Relaxed structures from a DFT study of interstitial H at the (114)[1-10] symmetric tilt grain boundary in C11b WSi2

They can include metastable forms and reference structures, such as a clean host or a free molecule. Learned potentials proposed many of the starting structures, and made any amorphous part.

A slab (HSi96W48), relaxed in r2SCAN with the first 24 atoms held:
145
Lattice="6.8128 -5.9878 0 6.8128 5.9878 0 0 0 37.21" pbc="T T F"
Si 1.984 0.124 16.901
Si 6.526 0.124 16.901
Si 11.068 0.124 16.901
Si 6.538 -2.527 17.208
Si 4.267 3.461 17.208
Si 8.809 3.461 17.208
W 6.48 -5.102 17.763
W 4.209 0.886 17.763
W 8.751 0.886 17.763
Si 4.564 -1.54 18.155
Si 9.106 -1.54 18.155
Si 6.835 4.448 18.155
Si 7.688 -3.392 19.041
Si 5.416 2.596 19.041
Si 9.958 2.596 19.041
W 2.389 -0.975 19.374
W 6.931 -0.975 19.374
W 11.473 -0.975 19.374
Si 2.749 1.519 19.88
Si 7.291 1.519 19.88
Si 11.833 1.519 19.88
Si 4.812 -1.76 20.519
Si 9.355 -1.76 20.519
Si 7.083 4.228 20.519
H 6.546 2.019 6.266
Si 6.545 -5.516 6.492
Si 4.268 0.472 6.495
Si 8.823 0.473 6.495
W 2.006 0.8 7.519
W 6.545 0.779 7.473
W 11.084 0.801 7.52
Si 2.02 -1.668 7.928
Si 6.55 -1.708 7.935
Si 11.066 -1.667 7.928
Si 6.543 -4.029 8.269
Si 4.263 1.972 8.261
Si 8.823 1.967 8.266
W 4.281 -0.765 8.924
W 8.808 -0.764 8.926
W 6.544 5.224 8.913
Si 4.274 -3.313 9.294
Si 8.812 -3.312 9.292
Si 6.542 2.669 9.287
Si 2.004 0.067 9.886
Si 6.545 0.071 9.892
Si 11.085 0.066 9.887
W 6.543 -2.49 10.42
W 4.274 3.501 10.414
W 8.811 3.502 10.414
Si 6.543 -5.043 10.833
Si 4.27 0.946 10.832
Si 8.814 0.946 10.833
Si 4.274 -1.638 11.349
Si 8.811 -1.639 11.349
Si 6.542 4.35 11.345
W 8.815 -4.193 11.864
W 6.543 1.797 11.859
W 11.083 1.795 11.865
Si 2 -0.77 12.359
Si 6.542 -0.766 12.358
Si 11.084 -0.77 12.359
Si 6.542 -3.35 12.844
Si 4.271 2.642 12.844
Si 8.814 2.642 12.845
W 4.272 0.078 13.333
W 8.812 0.079 13.333
W 13.354 0.08 13.333
Si 4.27 -2.495 13.858
Si 8.811 -2.495 13.857
Si 6.541 3.495 13.856
Si 2.002 0.923 14.329
Si 6.543 0.922 14.329
Si 11.084 0.923 14.329
W 1.998 -1.629 14.84
W 6.541 -1.629 14.841
W 11.083 -1.629 14.84
Si 6.549 -4.225 15.323
Si 4.279 1.763 15.322
Si 8.82 1.764 15.323
Si 4.258 -0.766 15.773
Si 8.8 -0.766 15.773
Si 6.529 5.222 15.773
W 4.295 -3.345 16.298
W 8.838 -3.345 16.298
W 6.567 2.643 16.297
W 7.21 -5.22 20.923
W 4.939 0.768 20.923
W 9.481 0.768 20.923
Si 7.104 -2.66 21.407
Si 4.833 3.327 21.407
Si 9.375 3.327 21.407
Si 2.624 -0.077 21.88
Si 7.166 -0.077 21.88
Si 11.708 -0.077 21.88
W 4.871 -3.505 22.367
W 9.413 -3.505 22.367
W 7.142 2.483 22.367
Si 4.888 -0.915 22.922
Si 9.43 -0.915 22.922
Si 7.159 5.073 22.922
Si 7.147 -4.354 23.365
Si 4.876 1.633 23.365
Si 9.418 1.633 23.365
W 2.619 -1.788 23.859
W 7.161 -1.787 23.859
W 4.89 4.2 23.859
Si 2.612 0.771 24.374
Si 7.153 0.771 24.374
Si 11.695 0.771 24.374
Si 4.887 -2.641 24.849
Si 9.428 -2.641 24.849
Si 7.158 3.347 24.849
W 0.343 -0.066 25.353
W 4.885 -0.066 25.353
W 9.427 -0.066 25.353
Si 7.157 -3.502 25.863
Si 4.886 2.486 25.863
Si 9.428 2.486 25.863
Si 2.615 -0.917 26.383
Si 7.157 -0.917 26.383
Si 11.698 -0.917 26.383
W 2.616 1.643 26.796
W 7.158 1.642 26.796
W 11.7 1.642 26.796
Si 4.888 -1.793 27.328
Si 9.43 -1.793 27.328
Si 7.159 4.195 27.328
Si 7.156 -5.173 27.926
Si 4.885 0.815 27.926
Si 9.427 0.815 27.926
W 7.159 -2.631 28.288
W 4.888 3.357 28.288
W 9.43 3.357 28.288
Si 2.614 0.111 28.947
Si 7.155 0.111 28.947
Si 11.697 0.111 28.947
Si 4.894 -3.528 29.289
Si 9.436 -3.528 29.289
Si 7.165 2.459 29.289
W 4.884 -1.058 29.692
W 9.426 -1.058 29.692
W 7.155 4.93 29.692
Si 2.613 -1.387 30.716
Si 7.155 -1.387 30.716
Si 11.697 -1.387 30.716

A slab (HSi96W48), relaxed in r2SCAN with the first 24 atoms held:
145
Lattice="6.8128 -5.9878 0 6.8128 5.9878 0 0 0 37.21" pbc="T T F"
Si 1.984 0.124 16.901
Si 6.526 0.124 16.901
Si 11.068 0.124 16.901
Si 6.538 -2.527 17.208
Si 4.267 3.461 17.208
Si 8.809 3.461 17.208
W 6.48 -5.102 17.763
W 4.209 0.886 17.763
W 8.751 0.886 17.763
Si 4.564 -1.54 18.155
Si 9.106 -1.54 18.155
Si 6.835 4.448 18.155
Si 7.688 -3.392 19.041
Si 5.416 2.596 19.041
Si 9.958 2.596 19.041
W 2.389 -0.975 19.374
W 6.931 -0.975 19.374
W 11.473 -0.975 19.374
Si 2.749 1.519 19.88
Si 7.291 1.519 19.88
Si 11.833 1.519 19.88
Si 4.812 -1.76 20.519
Si 9.355 -1.76 20.519
Si 7.083 4.228 20.519
Si 6.554 -5.511 6.496
Si 4.283 0.477 6.496
Si 8.825 0.477 6.496
W 2.011 0.802 7.521
W 6.553 0.802 7.521
W 11.095 0.802 7.521
Si 1.989 -1.669 7.926
Si 6.531 -1.669 7.926
Si 11.073 -1.669 7.926
Si 6.547 -4.017 8.267
Si 4.276 1.97 8.267
Si 8.818 1.971 8.267
W 4.269 -0.77 8.922
W 8.811 -0.77 8.922
W 6.54 5.218 8.922
Si 4.272 -3.313 9.293
Si 8.814 -3.313 9.293
Si 6.543 2.675 9.293
Si 1.999 0.069 9.886
Si 6.541 0.069 9.886
Si 11.083 0.069 9.886
W 6.542 -2.484 10.414
W 4.271 3.503 10.414
W 8.813 3.503 10.414
Si 6.541 -5.044 10.832
Si 4.27 0.944 10.832
Si 8.812 0.944 10.832
Si 4.27 -1.64 11.351
Si 8.812 -1.64 11.351
Si 6.541 4.347 11.351
W 8.813 -4.191 11.863
W 6.542 1.797 11.863
W 11.084 1.797 11.863
Si 1.999 -0.769 12.36
Si 6.541 -0.769 12.36
Si 11.083 -0.769 12.36
Si 6.542 -3.347 12.845
Si 4.271 2.641 12.845
Si 8.813 2.641 12.845
W 4.27 0.079 13.333
W 8.812 0.079 13.333
W 13.354 0.079 13.333
Si 4.269 -2.494 13.857
Si 8.811 -2.494 13.857
Si 6.54 3.494 13.857
Si 2.001 0.923 14.329
Si 6.542 0.923 14.329
Si 11.084 0.923 14.329
W 1.998 -1.629 14.84
W 6.54 -1.629 14.84
W 11.082 -1.629 14.84
Si 6.549 -4.224 15.323
Si 4.278 1.764 15.323
Si 8.82 1.764 15.323
Si 4.258 -0.766 15.773
Si 8.8 -0.766 15.773
Si 6.529 5.222 15.773
W 4.295 -3.345 16.298
W 8.837 -3.345 16.298
W 6.566 2.643 16.298
W 7.21 -5.219 20.923
W 4.938 0.768 20.924
W 9.481 0.768 20.924
Si 7.103 -2.659 21.407
Si 4.832 3.327 21.407
Si 9.375 3.327 21.407
Si 2.623 -0.077 21.881
Si 7.165 -0.077 21.878
Si 11.707 -0.077 21.881
W 4.87 -3.504 22.369
W 9.411 -3.504 22.369
W 7.141 2.484 22.369
Si 4.886 -0.913 22.923
Si 9.429 -0.913 22.923
Si 7.158 5.07 22.918
Si 7.146 -4.355 23.361
Si 4.873 1.634 23.366
Si 9.418 1.634 23.366
W 2.617 -1.787 23.86
W 7.16 -1.787 23.857
W 4.889 4.201 23.86
Si 2.608 0.774 24.379
Si 7.151 0.771 24.372
Si 11.695 0.774 24.379
Si 7.155 3.346 24.849
Si 4.882 -2.639 24.851
Si 9.428 -2.639 24.851
W 0.341 -0.068 25.354
W 4.88 -0.064 25.355
W 9.427 -0.064 25.355
Si 7.154 -3.497 25.852
Si 4.883 2.485 25.867
Si 9.425 2.486 25.867
Si 2.613 -0.92 26.383
Si 7.153 -0.907 26.366
Si 11.694 -0.92 26.383
W 2.601 1.644 26.805
W 7.155 1.644 26.796
W 11.709 1.644 26.804
Si 4.884 -1.783 27.336
Si 9.424 -1.783 27.336
Si 7.154 4.179 27.321
Si 7.155 -5.229 27.877
Si 4.88 0.82 27.936
Si 9.427 0.82 27.935
W 7.155 -2.675 28.271
W 4.891 3.364 28.286
W 9.417 3.364 28.287
Si 7.154 0.031 28.888
Si 2.595 0.131 28.969
Si 11.713 0.129 28.966
Si 4.883 -3.5 29.306
Si 9.431 -3.5 29.305
Si 7.154 2.437 29.279
H 7.142 -3.943 29.52
W 4.863 -1.053 29.707
W 9.445 -1.052 29.707
W 7.155 4.9 29.694
Si 2.603 -1.375 30.732
Si 7.154 -1.421 30.701
Si 11.706 -1.374 30.731

A slab (HSi96W48), relaxed in r2SCAN with the first 24 atoms held:
145
Lattice="6.8128 -5.9878 0 6.8128 5.9878 0 0 0 37.21" pbc="T T F"
Si 1.984 0.124 16.901
Si 6.526 0.124 16.901
Si 11.068 0.124 16.901
Si 6.538 -2.527 17.208
Si 4.267 3.461 17.208
Si 8.809 3.461 17.208
W 6.48 -5.102 17.763
W 4.209 0.886 17.763
W 8.751 0.886 17.763
Si 4.564 -1.54 18.155
Si 9.106 -1.54 18.155
Si 6.835 4.448 18.155
Si 7.688 -3.392 19.041
Si 5.416 2.596 19.041
Si 9.958 2.596 19.041
W 2.389 -0.975 19.374
W 6.931 -0.975 19.374
W 11.473 -0.975 19.374
Si 2.749 1.519 19.88
Si 7.291 1.519 19.88
Si 11.833 1.519 19.88
Si 4.812 -1.76 20.519
Si 9.355 -1.76 20.519
Si 7.083 4.228 20.519
Si 6.546 -5.463 6.488
Si 4.287 0.463 6.501
Si 8.806 0.466 6.5
H 6.536 -2.574 6.848
W 2.006 0.791 7.519
W 11.086 0.791 7.518
W 6.546 0.867 7.528
Si 1.954 -1.664 7.92
Si 11.118 -1.663 7.921
Si 6.538 -1.577 7.965
Si 4.261 1.989 8.247
Si 8.826 1.989 8.247
Si 6.543 -4.23 8.452
W 4.267 -0.758 8.924
W 8.813 -0.758 8.923
W 6.541 5.215 8.961
Si 4.261 -3.297 9.259
Si 8.821 -3.296 9.258
Si 6.541 2.667 9.317
Si 2.007 0.071 9.896
Si 6.541 0.107 9.897
Si 11.074 0.071 9.896
W 6.541 -2.486 10.358
W 4.266 3.507 10.415
W 8.816 3.506 10.416
Si 4.268 0.95 10.836
Si 8.814 0.95 10.836
Si 6.541 -5.062 10.871
Si 4.273 -1.642 11.344
Si 8.808 -1.643 11.344
Si 6.541 4.346 11.365
W 8.809 -4.188 11.863
W 6.541 1.8 11.871
W 11.086 1.8 11.863
Si 2.002 -0.772 12.366
Si 6.541 -0.767 12.357
Si 11.078 -0.772 12.366
Si 6.541 -3.35 12.842
Si 4.27 2.641 12.847
Si 8.812 2.641 12.847
W 4.272 0.078 13.331
W 8.808 0.078 13.331
W 13.353 0.078 13.342
Si 4.269 -2.494 13.856
Si 8.81 -2.494 13.856
Si 6.539 3.493 13.865
Si 2.002 0.926 14.328
Si 6.542 0.923 14.332
Si 11.082 0.926 14.328
W 1.999 -1.629 14.841
W 6.539 -1.628 14.834
W 11.08 -1.629 14.841
Si 6.548 -4.223 15.324
Si 4.277 1.764 15.324
Si 8.82 1.764 15.324
Si 4.258 -0.766 15.773
Si 8.799 -0.766 15.773
Si 6.528 5.221 15.777
W 4.295 -3.344 16.298
W 8.837 -3.345 16.298
W 6.566 2.642 16.3
W 7.211 -5.22 20.923
W 4.939 0.768 20.923
W 9.481 0.768 20.923
Si 7.104 -2.66 21.407
Si 4.833 3.327 21.407
Si 9.375 3.327 21.407
Si 2.624 -0.077 21.88
Si 7.166 -0.077 21.88
Si 11.708 -0.077 21.88
W 4.871 -3.505 22.367
W 9.413 -3.505 22.367
W 7.142 2.483 22.367
Si 4.888 -0.915 22.922
Si 9.43 -0.915 22.922
Si 7.159 5.073 22.922
Si 7.147 -4.354 23.365
Si 4.876 1.633 23.365
Si 9.418 1.633 23.365
W 2.619 -1.788 23.859
W 7.161 -1.788 23.859
W 4.89 4.2 23.859
Si 2.612 0.771 24.374
Si 7.153 0.771 24.374
Si 11.695 0.771 24.374
Si 4.887 -2.641 24.849
Si 9.428 -2.641 24.848
Si 7.158 3.347 24.849
W 0.343 -0.066 25.353
W 4.885 -0.066 25.353
W 9.427 -0.066 25.353
Si 7.157 -3.502 25.863
Si 4.886 2.486 25.863
Si 9.428 2.486 25.863
Si 2.614 -0.917 26.383
Si 7.156 -0.917 26.383
Si 11.698 -0.917 26.383
W 2.616 1.642 26.795
W 7.158 1.643 26.795
W 11.7 1.643 26.795
Si 4.886 -1.793 27.328
Si 9.428 -1.793 27.328
Si 7.157 4.195 27.328
Si 7.157 -5.173 27.926
Si 4.886 0.815 27.926
Si 9.428 0.815 27.926
W 7.157 -2.631 28.288
W 4.886 3.357 28.288
W 9.428 3.357 28.288
Si 2.616 0.111 28.947
Si 7.158 0.111 28.947
Si 11.7 0.111 28.947
Si 4.885 -3.528 29.289
Si 9.427 -3.528 29.289
Si 7.156 2.459 29.289
W 4.89 -1.058 29.692
W 9.432 -1.058 29.692
W 7.161 4.93 29.692
Si 2.619 -1.387 30.715
Si 7.161 -1.387 30.715
Si 11.703 -1.387 30.715
